Relaxed surfaces of RuFe3Ge4Zr4 (P-42m)

Miller indices refer to the conventional cell with roughly a = 5.4 Å, c = 6.9 Å. A slab's termination, or an adsorbate's site, needn't be the most stable one. Unless it was free, the lattice is the bulk crystal's, which may come from another functional.

A (001) slab (6 Fe, 8 Ge, 2 Ru and 8 Zr atoms, net moment 14.2 μB), relaxed in r2SCAN:
24
Lattice="5.3525 0 0 0 5.3525 0 0 0 26.6784" pbc="T T F"
Zr 1.339 1.339 7.773
Zr 4.014 4.014 7.773
Ge 4.004 1.348 8.099
Ge 1.348 4.004 8.099
Ru 0 0 9.884
Fe 2.676 0 9.884
Fe 0 2.676 9.884
Fe 2.676 2.676 9.902
Ge 1.357 1.357 11.594
Ge 3.996 3.996 11.594
Zr 4.032 1.32 12.244
Zr 1.32 4.032 12.244
Zr 1.32 1.32 14.435
Zr 4.032 4.032 14.435
Ge 3.996 1.357 15.084
Ge 1.357 3.996 15.084
Ru 0 0 16.795
Fe 2.676 0 16.794
Fe 0 2.676 16.794
Fe 2.676 2.676 16.776
Ge 1.348 1.348 18.58
Ge 4.004 4.004 18.58
Zr 4.014 1.339 18.905
Zr 1.339 4.014 18.905

A (103) slab (15 Fe, 20 Ge, 5 Ru and 20 Zr atoms, net moment 35.6 μB), relaxed in r2SCAN with the first 26 atoms held:
60
Lattice="5.3525 0 0 0 17.4842 0 0 0 27.8432" pbc="T T F"
Zr 1.322 8.234 11.736
Zr 4.031 2.465 11.872
Fe 0 12.848 12.34
Fe 2.676 12.848 12.34
Ge 3.998 17.225 12.314
Ge 3.998 8.47 12.366
Zr 4.031 5.747 12.807
Zr 1.322 17.461 12.944
Ge 1.354 6.042 13.412
Ru 0 10.39 13.399
Fe 2.676 10.39 13.399
Ge 1.354 14.738 13.385
Zr 1.322 3.319 13.853
Zr 4.031 15.033 13.99
Ge 3.998 12.31 14.431
Ge 3.998 3.555 14.484
Fe 0 7.932 14.457
Fe 2.676 7.932 14.457
Zr 4.031 0.831 14.925
Zr 1.322 12.546 15.062
Ge 1.354 1.127 15.53
Ru 0 5.474 15.516
Fe 2.676 5.474 15.516
Ge 1.354 9.822 15.503
Zr 1.322 15.887 15.971
Zr 4.031 10.118 16.108
Zr 1.274 0.816 7.864
Ge 3.948 1.092 7.89
Zr 4.031 15.864 8.798
Ge 1.372 15.927 9.121
Fe 2.69 2.753 9.258
Ru 5.257 2.668 9.368
Zr 1.351 13.286 9.862
Ge 4.013 13.416 10.149
Fe 5.343 0.298 10.231
Fe 2.736 0.419 10.174
Ge 3.948 4.757 10.163
Zr 1.272 4.761 10.863
Zr 4.015 10.793 10.927
Ge 1.347 10.915 11.215
Ge 1.358 2.148 11.345
Ru 0.014 15.316 11.268
Fe 2.676 15.33 11.268
Ge 3.997 16.151 16.523
Fe 2.681 2.973 16.576
Fe 5.316 2.995 16.587
Ge 4.006 7.437 16.615
Zr 1.338 7.512 16.924
Zr 4.03 13.531 16.967
Fe 2.64 0.522 17.642
Ru 5.346 0.525 17.713
Ge 1.343 4.864 17.691
Ge 1.362 13.591 17.693
Zr 4.01 5.051 17.981
Fe 0.098 15.584 18.529
Fe 2.643 15.602 18.545
Ge 3.974 2.476 18.792
Zr 1.313 2.461 19.081
Ge 1.358 17.193 19.94
Zr 4.024 0.056 19.991

A (100) slab (12 Fe, 16 Ge, 4 Ru and 16 Zr atoms, net moment 34.8 μB), relaxed in r2SCAN:
48
Lattice="5.3525 0 0 0 13.8358 0 0 0 25.7049" pbc="T T F"
Fe 0 0 7.689
Fe 2.676 0 7.866
Ge 4.017 1.932 8.533
Ge 1.335 11.904 8.533
Ge 1.38 5.254 8.771
Ge 3.972 8.582 8.771
Zr 1.33 2.44 8.936
Zr 4.023 11.396 8.936
Zr 4.059 4.675 8.966
Zr 1.293 9.161 8.966
Ru 0 0 10.131
Ru 0 6.918 10.187
Fe 2.676 6.918 10.21
Fe 2.676 0 10.25
Zr 4.033 2.363 11.426
Zr 1.319 11.473 11.426
Zr 1.328 4.509 11.486
Zr 4.024 9.326 11.486
Ge 1.351 1.703 11.551
Ge 4.007 5.179 11.591
Ge 1.346 8.656 11.591
Ge 4.002 12.133 11.551
Fe 0 6.918 12.826
Fe 2.676 6.918 12.809
Fe 0 0 12.879
Fe 2.676 0 12.896
Ge 4.007 1.738 14.114
Ge 1.346 12.097 14.114
Zr 1.328 2.408 14.219
Ge 1.351 5.215 14.154
Ge 4.002 8.621 14.154
Zr 4.024 11.427 14.219
Zr 4.033 4.555 14.279
Zr 1.319 9.281 14.279
Ru 0 0 15.518
Fe 2.676 0 15.495
Fe 2.676 6.918 15.455
Ru 0 6.918 15.573
Zr 4.059 2.243 16.739
Zr 1.293 11.593 16.739
Zr 1.33 4.478 16.769
Zr 4.023 9.358 16.769
Ge 1.38 1.664 16.933
Ge 3.972 12.172 16.933
Ge 4.017 4.986 17.172
Ge 1.335 8.85 17.172
Fe 2.676 6.918 17.839
Fe 0 6.918 18.016

A (102) slab (12 Fe, 16 Ge, 4 Ru and 16 Zr atoms, net moment 29.5 μB), relaxed in r2SCAN with the first 20 atoms held:
48
Lattice="5.3525 0 0 0 12.7457 0 0 0 27.7137" pbc="T T F"
Ru 0 12.005 11.687
Fe 2.676 12.005 11.687
Zr 4.031 7.328 11.875
Ge 3.998 1.324 12.386
Ge 1.354 7.72 12.422
Zr 1.322 1.661 12.969
Fe 0 9.757 13.139
Fe 2.676 9.757 13.139
Zr 1.322 5.107 13.31
Ge 3.998 5.445 13.892
Ge 1.354 11.795 13.856
Zr 4.031 12.187 14.403
Ru 0 7.51 14.592
Fe 2.676 7.51 14.592
Zr 4.031 2.832 14.78
Ge 1.354 3.225 15.327
Ge 3.998 9.574 15.291
Zr 1.322 9.912 15.874
Fe 0 5.262 16.044
Fe 2.676 5.262 16.044
Zr 1.312 1.625 7.828
Ge 3.986 1.898 7.825
Fe 2.742 3.771 8.897
Ru 5.306 3.71 9.003
Zr 4.031 12.111 9.159
Ge 3.988 5.904 9.437
Ge 1.369 12.237 9.47
Zr 1.306 6.023 10.125
Fe 2.736 1.605 10.166
Fe 5.351 1.529 10.256
Zr 1.336 9.712 10.568
Ge 4.001 9.949 10.928
Ge 1.395 3.532 11.038
Zr 4.068 3.959 11.519
Zr 1.327 0.582 16.206
Ge 4.004 0.973 16.712
Ge 1.345 7.294 16.82
Zr 4.013 7.586 17.163
Fe 2.64 2.996 17.503
Ru 5.351 3.01 17.575
Zr 4.041 11.214 17.585
Ge 3.982 5.119 18.291
Ge 1.373 11.381 18.298
Zr 1.323 5.155 18.596
Fe 0.113 0.749 18.775
Fe 2.659 0.767 18.796
Ge 1.372 2.575 19.893
Zr 4.037 2.93 19.891
